Monoclinic SrZrSbPO8 from first principles

SrZrSbPO8 was modelled from SrZrAs2O8 (C2/m; itself a constructed crystal) by replacing 50% of the As by Sb in an ordered pattern, then replacing As by P.

The geometry is from HSE06 (our DFT code, 420 eV cutoff) under symmetry constraints. Values from r2SCAN (our DFT code) and the machine-learned potential SevenNet-0 follow a separate relaxation.

Computing times, on virtual CPUs of a shared AMD EPYC server
Method | k-points | One run
HSE06 (our DFT code) | 5×5×4 | 1.8 min on 2 CPUs
r2SCAN (our DFT code) | 5×5×4 | 82 s on 1 CPU
MS2 (GPAW) | 5×5×4 | not given
DD-RSH-CAM (our DFT code) | 3×3×2 | 64 s on 1 CPU
HSE06+BSE (VASP) | 6×6×4 | not given
SevenNet-0 | n/a | under 1 s on 1 CPU
One run is the wall time to compute the 12-atom cell from scratch, at fixed geometry with those k-points, plus any analysis of its bands, orbitals and charges, which differs between methods. One run of DD-RSH-CAM (our DFT code) leaves out the run for its permittivity. The time of a method with +BSE in its name includes its semilocal bands and screening, but not the run whose gap it borrows.

Spin-orbit coupling is left out of the properties listed below, though the crystal holds Sb. The formation energy's elemental references include orthorhombic P.

data_SrZrSbPO8
_symmetry_space_group_name_H-M 'Cm'
_symmetry_Int_Tables_number 8
_cell_length_a 8.522
_cell_length_b 5.674
_cell_length_c 7.599
_cell_angle_alpha 90
_cell_angle_beta 90.54
_cell_angle_gamma 90
loop_
_atom_site_label
_atom_site_fract_x
_atom_site_fract_y
_atom_site_fract_z
O1 0.2349 0 0.5275
O2 0.7721 0 0.4076
O3 0.275 0 0.9498
O4 0.6948 0 0.085
O5 0.036 0.2751 0.3053
O6 0.4824 0.2713 0.7078
Sb1 0.3585 0 0.7291
P1 0.6368 0 0.2712
Sr1 0.9902 0 0.0126
Zr1 0.0009 0 0.491

Property | HSE06 | r2SCAN | SevenNet-0
Band gap (eV) | 4.84 | 3.55 | n/a
Formation energy (eV/atom) | −2.498 | −2.614 | −2.439
Volume per atom (Å³) | 15.31 | 15.04 | 15.79
Harmonic-mean electron mass (m_e) | 0.824 | 0.864 | n/a

In HSE06 the gap is nearly direct. The hybrid DD-RSH-CAM in our DFT code disagrees on the band gap, giving 7.07 eV. Excitons were added by the Bethe-Salpeter equation (HSE06+BSE, in VASP), on PBEsol bands moved rigidly to the gap of HSE06. In tests, such excitons' binding energies lay up to 35% above those of published calculations. The ions are held still. In a polar crystal their screening weakens the real binding, at times severalfold if it is well under 1 eV. The equation's k-mesh and limited bands can put its refractive index 5% off, or 10% near the absorption edge. HSE06's gap is often 1 to 3 eV too narrow in a wide-gap crystal, and about 1 eV in a thin film, which puts the excitons too low by as much, and an index up to 15% too high. In HSE06+BSE, the lowest direct exciton's binding energy is 1.48 eV, the lowest bright exciton's energy is 3.42 eV and the mean refractive index at 589 nm is 1.87. The binding energy counts from the smallest direct gap, and that exciton is bright.

At 0 K, SevenNet-0 finds it unstable, with imaginary vibration at the zone centre (down to 33i cm⁻¹).